Relaxed point defects in MgO (P63/mmc)

Each is one defect in a periodic cell, named by the atoms that it adds and removes. Nearby atoms may have rearranged, and its site needn't be the most stable one. Unless it was free, the lattice is the bulk crystal's, which may come from another functional.

One O vacancy (Mg48O47, charge +2), loosely relaxed in r2SCAN:
95
Lattice="0 0 -10.031 0 -10.2155 0 -8.8469 -5.1077 0" pbc="T T T"
Mg -7.319 -12.737 -10.022
Mg -5.89 -10.207 -10.019
Mg -2.97 -10.227 -10.006
Mg -7.37 -7.672 -10.019
Mg -4.435 -7.658 -10.019
Mg -1.529 -7.63 -10.023
Mg -5.878 -5.119 -10.007
Mg -2.958 -5.099 -10.02
Mg -0.001 -5.083 -10.007
Mg -4.413 -2.55 -10.019
Mg -1.478 -2.564 -10.02
Mg -0.001 -0.061 -10.022
O -7.394 -14.459 -8.849
O -5.893 -11.914 -8.817
O -7.372 -9.366 -8.806
O -4.422 -9.362 -8.805
O -1.453 -9.351 -8.848
O -5.901 -6.809 -8.806
O -2.955 -6.806 -8.817
O -0.001 -6.835 -8.848
O -4.426 -4.254 -8.806
O -1.476 -4.258 -8.806
O -2.947 -1.702 -8.806
O -0.001 -1.709 -8.817
Mg -7.356 -11.05 -7.548
Mg -4.407 -11.057 -7.521
Mg -5.899 -8.512 -7.515
Mg -2.973 -8.505 -7.548
Mg -0.001 -8.512 -7.544
Mg -7.368 -5.982 -7.548
Mg -4.441 -5.949 -7.522
Mg -1.493 -5.942 -7.549
Mg -5.876 -3.397 -7.548
Mg -2.95 -3.405 -7.516
Mg 0 -3.425 -7.522
Mg -1.481 -0.874 -7.549
O -5.85 -11.888 -6.255
O -3 -6.781 -6.256
O -0.002 -1.758 -6.256
O -7.415 -14.447 -6.197
O -7.367 -9.391 -6.215
O -4.405 -9.344 -6.215
O -1.434 -9.338 -6.196
O -0.002 -6.858 -6.196
O -5.927 -6.801 -6.215
O -1.483 -4.283 -6.214
O -4.446 -4.236 -6.215
O -2.923 -1.694 -6.215
Mg -7.235 -12.688 -5.137
Mg -1.615 -7.58 -5.137
Mg -0.002 -0.158 -5.138
Mg -5.876 -10.199 -5.017
Mg -2.942 -10.21 -5.017
Mg -7.373 -7.688 -5.018
Mg -4.45 -7.648 -5.018
Mg -5.908 -5.101 -5.016
Mg -2.974 -5.092 -5.018
Mg -0.002 -5.116 -5.017
Mg -1.477 -2.58 -5.017
Mg -4.4 -2.54 -5.018
O -5.977 -13.613 -3.804
O -7.407 -11.134 -3.804
O -4.422 -11.064 -3.794
O -1.433 -11.001 -3.804
O -5.9 -8.511 -3.791
O -2.874 -8.507 -3.804
O -4.428 -5.956 -3.794
O -1.442 -6.027 -3.804
O -7.418 -5.894 -3.805
O -2.951 -3.404 -3.791
O -0.002 -3.407 -3.794
Mg -5.917 -11.926 -2.5
Mg -4.459 -9.378 -2.483
Mg -7.369 -9.325 -2.483
Mg -5.869 -6.83 -2.483
Mg -2.932 -6.819 -2.5
Mg -4.391 -4.27 -2.483
Mg -1.479 -4.217 -2.483
Mg -2.98 -1.723 -2.483
Mg -0.002 -1.681 -2.499
Mg -1.632 -9.453 -2.421
Mg -0.001 -6.629 -2.421
Mg -7.217 -4.346 -2.421
O -0.001 -8.512 -1.717
O -4.429 -11.069 -1.208
O -7.371 -11.047 -1.197
O -5.898 -8.512 -1.204
O -2.967 -8.521 -1.197
O -7.358 -5.97 -1.197
O -4.418 -5.962 -1.209
O -1.477 -5.939 -1.197
O -5.881 -3.412 -1.197
O -2.95 -3.405 -1.204
O 0 -3.398 -1.208
O -1.49 -0.861 -1.197

One interstitial O atom (Mg48O49, charge -1, atomic moments summing to 0.9 μB), loosely relaxed in r2SCAN:
97
Lattice="0 0 -10.031 0 -10.2155 0 -8.8469 -5.1077 0" pbc="T T T"
Mg -8.84 -10.211 -10.023
Mg -4.416 -7.659 -10.024
Mg -2.941 -5.105 -10.028
Mg -4.418 -2.552 -10.024
Mg -8.84 -5.104 -9.906
O -1.635 -9.267 -8.924
O -8.843 -6.999 -8.924
O -7.198 -4.159 -8.922
O -8.841 -11.902 -8.821
O -5.875 -11.885 -8.82
O -7.349 -9.39 -8.82
O -4.451 -9.361 -8.82
O -5.879 -6.813 -8.823
O -2.957 -6.781 -8.82
O -4.385 -4.254 -8.821
O -1.483 -4.28 -8.82
O -2.954 -1.708 -8.825
Mg -8.837 -13.497 -7.511
Mg -4.434 -11.059 -7.526
Mg -1.572 -11.122 -7.523
Mg -7.352 -11.049 -7.524
Mg -8.838 -8.515 -7.526
Mg -5.885 -8.527 -7.526
Mg -2.947 -8.507 -7.526
Mg -7.26 -6.016 -7.516
Mg -4.395 -5.951 -7.525
Mg -1.481 -5.94 -7.525
O -8.839 -5.105 -7.544
Mg -5.884 -3.397 -7.525
Mg -2.948 -3.422 -7.526
O -8.839 -11.897 -6.22
O -5.875 -11.885 -6.229
O -7.347 -9.385 -6.228
O -4.446 -9.359 -6.23
O -5.876 -6.81 -6.221
O -2.953 -6.779 -6.228
O -4.387 -4.252 -6.228
O -1.481 -4.274 -6.229
O -2.951 -1.704 -6.223
O -7.21 -14.376 -6.128
O -1.618 -9.266 -6.128
O -8.838 -6.984 -6.129
Mg -8.838 -5.102 -5.126
Mg -7.343 -12.754 -4.994
Mg -4.416 -12.763 -5.025
Mg -8.838 -10.208 -5.024
Mg -5.889 -10.21 -5.018
Mg -2.959 -10.195 -4.997
Mg -7.366 -7.678 -4.995
Mg -4.414 -7.656 -5.025
Mg -1.487 -7.646 -4.991
Mg -5.872 -5.088 -4.992
Mg -2.94 -5.101 -5.021
Mg -1.463 -2.57 -4.993
O -8.837 -13.604 -3.797
O -5.858 -13.595 -3.782
O -7.359 -11.062 -3.799
O -4.415 -11.056 -3.8
O -1.475 -11.063 -3.801
O -8.837 -8.544 -3.782
O -5.894 -8.509 -3.8
O -2.973 -8.489 -3.782
O -7.356 -5.96 -3.798
O -1.472 -5.952 -3.799
O -4.411 -5.948 -3.8
O -2.938 -3.404 -3.801
Mg -8.841 -11.917 -2.506
Mg -5.879 -11.915 -2.508
Mg -7.373 -9.37 -2.509
Mg -1.455 -9.364 -2.506
Mg -4.421 -9.347 -2.51
Mg -8.842 -6.792 -2.506
Mg -5.893 -6.802 -2.508
Mg -2.953 -6.81 -2.508
Mg -7.376 -4.259 -2.505
Mg -1.458 -4.259 -2.509
Mg -4.414 -4.24 -2.509
Mg -2.936 -1.696 -2.51
O -8.838 -13.607 -1.215
O -7.361 -11.066 -1.216
O -4.417 -11.058 -1.219
O -1.478 -11.067 -1.218
O -8.838 -8.549 -1.239
O -5.896 -8.512 -1.218
O -2.977 -8.491 -1.239
O -7.357 -5.963 -1.217
O -4.414 -5.95 -1.217
O -1.473 -5.956 -1.218
O -5.858 -3.382 -1.239
O -2.94 -3.407 -1.219
Mg -7.345 -12.756 -0.02
Mg -5.891 -10.212 0
Mg -2.963 -10.2 -0.023
Mg -7.368 -7.681 -0.021
Mg -1.488 -7.649 -0.023
Mg -5.872 -5.092 -0.024
Mg -1.467 -2.574 -0.026

One interstitial Mg atom (Mg49O48, charge +1, atomic moments summing to 0.5 μB), loosely relaxed in r2SCAN:
97
Lattice="0 0 -10.031 0 -10.2155 0 -8.8469 -5.1077 0" pbc="T T T"
Mg -5.898 -13.618 -8.936
O -5.897 -11.742 -8.916
O -5.898 -6.841 -8.851
O -0.026 -6.795 -8.852
O -7.521 -4.346 -8.912
O -4.275 -4.345 -8.912
O -2.923 -1.687 -8.852
O -7.385 -9.352 -8.844
O -4.411 -9.352 -8.843
O -1.49 -9.359 -8.843
O -2.944 -6.827 -8.843
O -1.459 -4.251 -8.843
O -0.005 -1.719 -8.843
Mg -8.836 -13.625 -7.539
Mg -7.364 -11.075 -7.54
Mg -4.431 -11.075 -7.54
Mg -5.898 -8.522 -7.549
Mg -2.949 -8.514 -7.548
Mg -7.371 -5.951 -7.538
Mg -4.425 -5.951 -7.538
Mg -1.481 -5.956 -7.549
Mg -2.96 -3.409 -7.539
Mg 0 -3.406 -7.548
Mg -1.468 -0.848 -7.549
Mg -5.898 -3.406 -6.632
O -7.372 -9.364 -6.256
O -4.424 -9.363 -6.256
O -1.476 -9.367 -6.256
O -2.947 -6.812 -6.256
O -1.473 -4.259 -6.256
O -0.003 -1.704 -6.256
O -8.844 -11.921 -6.246
O -5.898 -6.808 -6.245
O -2.952 -1.706 -6.246
O -5.898 -11.838 -6.07
O -7.442 -4.299 -6.071
O -4.354 -4.299 -6.071
Mg -2.947 -10.199 -5.055
Mg -7.386 -7.674 -5.055
Mg -4.41 -7.674 -5.055
Mg -1.491 -7.669 -5.056
Mg -0.003 -5.091 -5.056
Mg -1.458 -2.562 -5.055
Mg -5.898 -10.174 -5.008
Mg -2.912 -5.13 -5.008
Mg -0.037 -0.022 -5.008
Mg -7.479 -12.709 -4.899
Mg -5.898 -5.232 -4.898
Mg -4.317 -2.493 -4.899
O -7.396 -11.04 -3.795
O -4.4 -11.04 -3.795
O -5.898 -8.511 -3.828
O -2.949 -8.514 -3.831
O -0.036 -8.507 -3.795
O -7.384 -5.994 -3.794
O -4.412 -5.994 -3.794
O -1.473 -5.961 -3.828
O -2.914 -3.399 -3.795
O 0 -3.406 -3.831
O -1.477 -0.853 -3.829
O -5.898 -3.406 -3.687
Mg -5.898 -6.873 -2.556
Mg -0.055 -6.779 -2.558
Mg -2.895 -1.671 -2.557
Mg -5.898 -11.867 -2.511
Mg -7.387 -9.353 -2.537
Mg -4.409 -9.353 -2.537
Mg -1.491 -9.357 -2.537
Mg -2.947 -6.828 -2.537
Mg -7.416 -4.282 -2.51
Mg -4.38 -4.281 -2.51
Mg -1.458 -4.249 -2.537
Mg -0.002 -1.721 -2.537
O -7.394 -11.031 -1.262
O -4.402 -11.03 -1.262
O -0.041 -8.512 -1.261
O -7.392 -5.995 -1.261
O -4.404 -5.994 -1.26
O -2.908 -3.404 -1.261
O -5.898 -8.501 -1.243
O -2.948 -8.512 -1.244
O -1.466 -5.964 -1.243
O 0 -3.405 -1.244
O -1.484 -0.856 -1.243
O -5.898 -13.619 -0.994
Mg -7.604 -12.634 -0.165
Mg -4.193 -12.634 -0.164
Mg -5.898 -5.374 -0.162
Mg -5.898 -10.151 -0.042
Mg -2.933 -10.176 -0.013
Mg -7.399 -7.694 -0.013
Mg -4.397 -7.694 -0.012
Mg -1.515 -7.668 -0.013
Mg -2.895 -5.139 -0.041
Mg -0.015 -5.069 -0.013
Mg -1.434 -2.56 -0.013
Mg -0.054 -0.031 -0.041

O in place of one Mg atom (Mg47O49, charge +2, atomic moments summing to 1.8 μB), loosely relaxed in r2SCAN:
96
Lattice="0 0 -10.031 0 -10.2155 0 -8.8469 -5.1077 0" pbc="T T T"
Mg -7.366 -7.639 -10.028
Mg -1.439 -2.615 -9.943
O -1.291 -9.558 -9.062
O -8.844 -11.983 -8.858
O -5.856 -11.905 -8.834
O -7.355 -9.394 -8.815
O -4.376 -9.358 -8.802
O -2.893 -6.901 -8.826
O -5.887 -6.811 -8.839
O -4.371 -4.266 -8.828
O -1.463 -4.311 -8.804
O -2.907 -1.679 -8.816
O -8.835 -6.949 -8.668
O -7.27 -4.227 -8.693
Mg -8.789 -13.602 -7.538
Mg -7.357 -11.085 -7.541
Mg -4.42 -11.062 -7.513
Mg -5.942 -8.517 -7.526
Mg -7.379 -5.982 -7.549
Mg -1.48 -5.996 -7.542
Mg -4.452 -5.938 -7.53
Mg 0 -3.502 -7.475
Mg -5.821 -3.371 -7.533
Mg -2.939 -3.438 -7.506
Mg -1.472 -0.955 -7.472
Mg -3.102 -8.442 -7.427
O -1.526 -9.364 -6.432
O -0.014 -6.814 -6.264
O -5.914 -11.928 -6.243
O -7.396 -9.372 -6.223
O -4.472 -9.362 -6.216
O -5.933 -6.812 -6.24
O -2.996 -6.796 -6.233
O -7.4 -4.273 -6.227
O -4.446 -4.257 -6.235
O -1.492 -4.265 -6.219
O -2.954 -1.708 -6.198
O -0.041 -1.697 -6.146
Mg -1.499 -7.633 -5.061
Mg -7.388 -12.756 -5.029
Mg -4.463 -12.785 -5.033
Mg -5.934 -10.22 -5.02
Mg -3.015 -10.221 -5.02
Mg -0.032 -10.222 -5.023
Mg -7.388 -7.683 -5.015
Mg -4.463 -7.656 -5.008
Mg -5.899 -5.114 -5.021
Mg -2.971 -5.114 -5.022
Mg -0.02 -5.113 -5.021
Mg -1.499 -2.593 -4.982
O -0.04 -8.533 -3.905
O -5.935 -13.631 -3.803
O -7.397 -11.069 -3.819
O -4.473 -11.08 -3.824
O -5.915 -8.512 -3.8
O -2.953 -8.519 -3.845
O -7.401 -5.953 -3.822
O -4.446 -5.968 -3.807
O -1.492 -5.961 -3.823
O -2.995 -3.431 -3.811
O -0.013 -3.411 -3.78
O -1.525 -11.078 -3.61
Mg -3.101 -11.999 -2.617
Mg -1.467 -9.267 -2.57
Mg 0 -6.722 -2.565
Mg -7.384 -14.458 -2.493
Mg -5.945 -11.922 -2.516
Mg -7.355 -9.353 -2.502
Mg -4.422 -9.374 -2.53
Mg -8.785 -6.835 -2.506
Mg -5.824 -6.849 -2.511
Mg -2.939 -6.785 -2.535
Mg -4.452 -4.286 -2.512
Mg -1.481 -4.227 -2.5
O -8.834 -13.481 -1.38
O -7.268 -5.995 -1.347
O -4.375 -11.078 -1.244
O -7.354 -11.037 -1.228
O -8.844 -8.452 -1.185
O -5.856 -8.529 -1.208
O -2.907 -8.542 -1.23
O -4.37 -5.954 -1.215
O -1.464 -5.907 -1.238
O -5.888 -3.411 -1.204
O -2.895 -3.322 -1.216
O -1.29 -10.88 -0.986
Mg -1.436 -7.608 -0.104
Mg -7.369 -12.797 -0.019
Mg -8.821 -10.218 -0.006
Mg -5.906 -10.218 -0.007
Mg -3.067 -10.218 -0.008
O -0.442 -10.229 -0.002
Mg -4.403 -7.656 -0.011
Mg -5.906 -5.112 -0.007
Mg -2.929 -5.111 -0.006
Mg -4.405 -2.563 -0.003

O in place of one Mg atom (Mg47O49, charge -2), loosely relaxed in r2SCAN:
96
Lattice="0 0 -10.031 0 -10.2155 0 -8.8469 -5.1077 0" pbc="T T T"
Mg -5.98 -10.24 -9.996
Mg -4.482 -7.7 -10.017
Mg -7.4 -7.621 -10.019
Mg -2.967 -5.133 -10.007
Mg -4.487 -2.6 -10.013
Mg -1.53 -2.528 -10.019
Mg -7.463 -12.813 -9.901
Mg -0.05 -10.172 -9.939
O -1.704 -9.563 -8.914
O -7.269 -4.354 -8.895
O -5.921 -11.947 -8.782
O -4.514 -9.408 -8.843
O -7.384 -9.275 -8.825
O -5.912 -6.827 -8.826
O -3.033 -6.833 -8.845
O -4.43 -4.292 -8.824
O -1.515 -4.229 -8.832
O -3.033 -1.772 -8.838
O -0.041 -1.698 -8.821
O -8.601 -11.438 -8.723
O -0.465 -7.648 -8.523
Mg -6.005 -13.655 -7.532
Mg -4.398 -11.071 -7.534
Mg -1.444 -10.988 -7.513
Mg -8.837 -8.509 -7.537
Mg -5.867 -8.493 -7.534
Mg -2.746 -8.515 -7.539
Mg -4.408 -5.97 -7.539
Mg -1.365 -6.048 -7.459
Mg -7.4 -5.857 -7.531
Mg -2.952 -3.418 -7.536
Mg -7.309 -11.064 -7.337
O -5.852 -11.912 -6.189
O -4.4 -9.375 -6.233
O -1.53 -9.429 -6.155
O -7.31 -9.331 -6.204
O -8.802 -6.808 -6.234
O -5.825 -6.824 -6.228
O -2.878 -6.809 -6.233
O -4.359 -4.269 -6.226
O -1.429 -4.233 -6.222
O -2.927 -1.718 -6.236
O -8.777 -11.774 -6.072
O -7.225 -4.318 -6.148
Mg -8.807 -15.284 -5.092
Mg -1.383 -7.688 -5.078
Mg -7.364 -12.798 -5.05
Mg -8.807 -10.177 -4.969
Mg -5.854 -10.208 -4.995
Mg -2.93 -10.224 -5.021
Mg -4.359 -7.675 -5.046
Mg -7.323 -7.637 -5.033
Mg -5.834 -5.122 -5.012
Mg -2.895 -5.11 -5.032
Mg -4.398 -2.566 -5.029
Mg -1.441 -2.533 -5.037
O -8.81 -13.628 -3.786
O -4.385 -11.065 -3.797
O -7.317 -11.046 -3.753
O -8.811 -8.5 -3.797
O -5.853 -8.506 -3.801
O -2.915 -8.506 -3.803
O -7.333 -5.97 -3.797
O -4.378 -5.963 -3.812
O -1.454 -5.938 -3.753
O -5.852 -3.404 -3.784
O -2.916 -3.402 -3.809
O -1.442 -0.864 -3.807
Mg -5.918 -11.938 -2.484
Mg -7.364 -9.361 -2.502
Mg -4.437 -9.374 -2.515
Mg -1.478 -9.39 -2.532
Mg -5.901 -6.819 -2.518
Mg -2.952 -6.821 -2.528
Mg -0.002 -6.822 -2.477
Mg -7.379 -4.267 -2.494
Mg -4.427 -4.264 -2.51
Mg -1.492 -4.251 -2.509
Mg -2.956 -1.718 -2.523
Mg -0.004 -1.691 -2.515
O -3.035 -8.545 -1.25
O -5.934 -13.631 -1.218
O -7.425 -11.069 -1.191
O -4.493 -11.101 -1.223
O -1.531 -11.095 -1.249
O -5.946 -8.521 -1.226
O -0.058 -8.522 -1.197
O -7.406 -5.971 -1.232
O -4.45 -5.979 -1.235
O -1.498 -5.993 -1.171
O -2.985 -3.432 -1.229
O -0.044 -3.383 -1.233
Mg -0.043 -4.994 -0.05
Mg -3.064 -10.294 -0.023
Mg -1.633 -7.785 -0.032
Mg -5.9 -5.137 -0.014

O in place of one Mg atom (Mg47O49, charge -4), loosely relaxed in r2SCAN:
96
Lattice="0 0 -10.031 0 -10.2155 0 -8.8469 -5.1077 0" pbc="T T T"
Mg -4.638 -12.791 -10.026
Mg -4.583 -7.675 -10.026
Mg -3.043 -5.082 -10.023
Mg -1.616 -2.435 -10.027
Mg -6.135 -10.199 -9.925
Mg -0.162 -10.07 -9.863
Mg -7.933 -12.616 -9.381
O -3.212 -12.04 -8.891
O -1.874 -9.831 -8.885
O -4.597 -9.414 -8.892
O -7.218 -8.894 -8.895
O -3.172 -6.796 -8.919
O -5.925 -6.657 -8.853
O -7.349 -4.286 -8.876
O -1.635 -4.093 -8.931
O -0.089 -1.636 -8.854
O -4.51 -4.253 -8.846
O -6.045 -11.942 -8.731
O -8.509 -10.791 -8.46
O -0.772 -7.768 -8.441
Mg -8.766 -8.781 -7.671
Mg -4.352 -11.021 -7.571
Mg -5.824 -8.473 -7.57
Mg -2.4 -8.486 -7.58
Mg -4.394 -5.977 -7.592
Mg -7.405 -5.887 -7.587
Mg -5.979 -3.467 -7.552
Mg -2.961 -3.42 -7.606
Mg -1.387 -0.85 -7.467
Mg -1.179 -6.177 -7.438
Mg -7.247 -11.155 -7.177
O -4.287 -4.32 -6.255
O -2.845 -1.769 -6.269
O -5.761 -11.973 -6.152
O -7.216 -9.407 -6.18
O -4.33 -9.435 -6.23
O -8.719 -6.852 -6.243
O -5.743 -6.876 -6.244
O -2.775 -6.865 -6.231
O -1.346 -4.312 -6.241
O -1.422 -9.492 -6.101
O -7.155 -4.37 -6.149
O -8.668 -11.884 -5.942
Mg -7.257 -7.696 -5.074
Mg -4.273 -7.729 -5.095
Mg -2.816 -5.164 -5.08
Mg -8.725 -5.129 -5.078
Mg -4.317 -2.612 -5.056
Mg -1.353 -2.6 -5.091
Mg -7.274 -12.879 -4.985
Mg -2.86 -10.267 -5.037
Mg -5.768 -10.246 -4.984
Mg -1.306 -7.746 -5.035
Mg -5.763 -5.176 -5.042
Mg -8.738 -10.228 -4.945
O -4.312 -6.001 -3.856
O -2.848 -3.445 -3.868
O -4.3 -11.099 -3.806
O -8.75 -8.542 -3.818
O -5.78 -8.537 -3.844
O -2.851 -8.542 -3.801
O -7.269 -6.023 -3.818
O -5.779 -3.445 -3.828
O -1.38 -0.923 -3.835
O -8.744 -13.687 -3.722
O -7.233 -11.073 -3.71
O -1.4 -5.975 -3.736
Mg -5.875 -6.826 -2.565
Mg -2.944 -1.751 -2.562
Mg -7.37 -9.363 -2.488
Mg -4.456 -9.384 -2.514
Mg -1.486 -9.403 -2.497
Mg -2.957 -6.827 -2.529
Mg -4.423 -4.277 -2.539
Mg -1.5 -4.256 -2.518
Mg -0.004 -1.692 -2.535
Mg -7.381 -14.474 -2.432
Mg -5.936 -11.965 -2.445
Mg -0.016 -6.825 -2.384
O -1.628 -11.069 -1.3
O -3.106 -8.526 -1.256
O -5.994 -8.443 -1.304
O -7.48 -5.893 -1.26
O -4.504 -5.945 -1.291
O -5.914 -3.436 -1.304
O -3.041 -3.399 -1.301
O -0.106 -3.317 -1.273
O -4.618 -11.068 -1.238
O -1.572 -5.943 -1.174
O -7.547 -10.986 -1.149
O -0.178 -8.471 -1.148
Mg -3.209 -10.305 -0.045
Mg -1.758 -7.718 -0.011
Mg -7.451 -7.464 -0.036
Mg -5.974 -5.04 -0.031
Mg -0.137 -4.896 -0.046

O in place of one Mg atom (Mg47O49, charge +1, atomic moments summing to 0.9 μB), loosely relaxed in r2SCAN:
96
Lattice="0 0 -10.031 0 -10.2155 0 -8.8469 -5.1077 0" pbc="T T T"
Mg -1.423 -2.613 -9.939
O -1.287 -9.56 -9.076
O -8.836 -11.971 -8.857
O -5.842 -11.897 -8.835
O -7.349 -9.392 -8.815
O -4.363 -9.354 -8.802
O -2.881 -6.903 -8.83
O -5.863 -6.818 -8.826
O -4.358 -4.265 -8.827
O -1.453 -4.313 -8.804
O -2.901 -1.682 -8.81
O -8.828 -6.943 -8.673
O -7.246 -4.196 -8.734
Mg -7.374 -5.929 -7.565
Mg -8.739 -13.619 -7.544
Mg -7.353 -11.083 -7.545
Mg -4.427 -11.062 -7.517
Mg -5.953 -8.503 -7.525
Mg -1.477 -6.001 -7.547
Mg -4.458 -5.931 -7.532
Mg 0 -3.478 -7.471
Mg -5.867 -3.395 -7.528
Mg -2.945 -3.441 -7.508
Mg -1.463 -0.956 -7.467
Mg -3.099 -8.439 -7.426
O -1.533 -9.362 -6.443
O -0.019 -6.805 -6.266
O -7.409 -14.482 -6.201
O -5.921 -11.923 -6.243
O -2.971 -11.923 -6.197
O -7.407 -9.368 -6.221
O -4.477 -9.357 -6.217
O -5.932 -6.814 -6.243
O -3.004 -6.796 -6.233
O -4.452 -4.256 -6.235
O -1.5 -4.265 -6.218
O -0.065 -1.701 -6.148
Mg -1.501 -7.642 -5.068
Mg -7.399 -12.783 -5.03
Mg -4.48 -12.791 -5.034
Mg -5.945 -10.221 -5.022
Mg -3.013 -10.22 -5.023
Mg -7.4 -7.659 -5.016
Mg -4.479 -7.649 -5.004
Mg -8.835 -5.114 -5.019
Mg -5.938 -5.112 -5.023
Mg -2.983 -5.112 -5.022
Mg -0.025 -5.113 -5.019
Mg -1.501 -2.584 -4.978
O -0.065 -8.522 -3.899
O -5.936 -13.63 -3.799
O -7.404 -11.077 -3.821
O -4.476 -11.08 -3.825
O -5.923 -8.52 -3.802
O -2.968 -8.519 -3.847
O -7.404 -5.962 -3.844
O -4.453 -5.964 -3.807
O -1.503 -5.964 -3.825
O -3.002 -3.429 -3.81
O -0.02 -3.416 -3.778
O -1.539 -11.081 -3.6
Mg -3.103 -12.002 -2.616
Mg -1.46 -9.268 -2.577
Mg -0.001 -6.743 -2.572
Mg -5.949 -11.939 -2.518
Mg -7.357 -9.356 -2.5
Mg -4.427 -9.37 -2.526
Mg -8.739 -6.816 -2.5
Mg -5.864 -6.832 -2.515
Mg -2.949 -6.785 -2.535
Mg -7.381 -4.296 -2.479
Mg -4.46 -4.287 -2.511
Mg -1.474 -4.224 -2.497
O -8.828 -13.49 -1.37
O -7.243 -6.027 -1.311
O -4.363 -11.077 -1.243
O -7.345 -11.044 -1.23
O -8.836 -8.461 -1.186
O -5.846 -8.545 -1.206
O -2.897 -8.541 -1.233
O -4.356 -5.951 -1.217
O -1.457 -5.908 -1.239
O -5.868 -3.407 -1.215
O -2.878 -3.321 -1.214
O -1.287 -10.877 -0.969
Mg -1.422 -7.608 -0.104
Mg -7.361 -12.828 -0.01
Mg -8.809 -10.219 -0.009
Mg -5.901 -10.22 -0.004
Mg -3.06 -10.218 -0.005
O -0.448 -10.22 -0.005
Mg -4.401 -7.65 -0.017
Mg -7.359 -7.607 -0.001
Mg -5.952 -5.113 -0.005
Mg -2.927 -5.11 -0.005
Mg -4.401 -2.57 -0.002

O in place of one Mg atom (Mg47O49, charge -1, atomic moments summing to 0.9 μB), loosely relaxed in r2SCAN:
96
Lattice="0 0 -10.031 0 -10.2155 0 -8.8469 -5.1077 0" pbc="T T T"
Mg -5.946 -10.246 -10.002
Mg -0.019 -10.223 -9.991
Mg -4.43 -7.708 -10.014
Mg -7.371 -7.645 -10.016
Mg -2.924 -5.144 -10.006
Mg -4.444 -2.603 -10.012
Mg -1.501 -2.54 -10.018
O -1.643 -9.513 -8.909
O -7.255 -4.369 -8.905
O -5.962 -11.959 -8.8
O -4.476 -9.406 -8.826
O -7.386 -9.326 -8.814
O -2.896 -6.854 -8.808
O -5.867 -6.835 -8.825
O -4.405 -4.304 -8.823
O -1.481 -4.232 -8.817
O -3.009 -1.75 -8.827
O -0.012 -1.7 -8.817
O -8.795 -11.505 -8.702
O -0.075 -7.795 -8.595
Mg -6.004 -13.639 -7.511
Mg -4.421 -11.072 -7.517
Mg -1.446 -10.98 -7.503
Mg -5.881 -8.495 -7.517
Mg -2.829 -8.535 -7.514
Mg -4.421 -5.965 -7.515
Mg -7.405 -5.87 -7.502
Mg -2.965 -3.395 -7.518
Mg 0.001 -3.382 -7.523
Mg -7.355 -11.041 -7.361
Mg -1.465 -5.946 -7.382
O -5.894 -11.896 -6.205
O -2.962 -11.921 -6.229
O -4.437 -9.362 -6.226
O -1.569 -9.412 -6.168
O -7.349 -9.318 -6.205
O -8.838 -6.791 -6.233
O -5.867 -6.813 -6.226
O -2.933 -6.788 -6.213
O -7.259 -4.304 -6.167
O -4.392 -4.253 -6.224
O -1.478 -4.209 -6.209
O -8.839 -11.762 -6.107
Mg -8.841 -15.272 -5.097
Mg -7.402 -12.784 -5.067
Mg -1.431 -7.676 -5.071
Mg -4.428 -12.768 -5.026
Mg -8.84 -10.168 -4.971
Mg -5.889 -10.198 -4.995
Mg -2.96 -10.213 -5.016
Mg -4.401 -7.661 -5.029
Mg -7.358 -7.628 -5.024
Mg -5.872 -5.106 -5.013
Mg -2.939 -5.09 -5.002
Mg -1.473 -2.519 -5.025
O -8.839 -13.618 -3.813
O -5.88 -13.605 -3.791
O -4.412 -11.056 -3.796
O -7.351 -11.038 -3.757
O -8.839 -8.493 -3.798
O -5.884 -8.497 -3.796
O -2.949 -8.495 -3.797
O -7.363 -5.958 -3.796
O -4.417 -5.949 -3.798
O -1.483 -5.927 -3.755
O -2.947 -3.387 -3.798
O -1.469 -0.85 -3.801
Mg -5.902 -11.926 -2.514
Mg -7.361 -9.356 -2.51
Mg -4.434 -9.37 -2.512
Mg -1.482 -9.385 -2.544
Mg -5.901 -6.821 -2.515
Mg -2.948 -6.817 -2.521
Mg -0.003 -6.82 -2.503
Mg -7.369 -4.275 -2.534
Mg -4.418 -4.262 -2.512
Mg -1.489 -4.245 -2.512
Mg -2.95 -1.713 -2.517
Mg -0.003 -1.697 -2.522
O -7.404 -11.103 -1.175
O -4.463 -11.111 -1.214
O -2.993 -8.552 -1.235
O -5.917 -8.539 -1.213
O -0.013 -8.549 -1.227
O -7.372 -5.985 -1.224
O -4.407 -6.001 -1.216
O -1.46 -6.005 -1.171
O -5.885 -3.44 -1.226
O -2.953 -3.438 -1.215
O -0.012 -3.397 -1.23
O -1.499 -0.882 -1.232
Mg -0.012 -5.007 -0.068
Mg -7.335 -12.868 -0.023
Mg -3.029 -10.286 -0.025
Mg -1.554 -7.79 -0.042
Mg -5.85 -5.165 -0.026
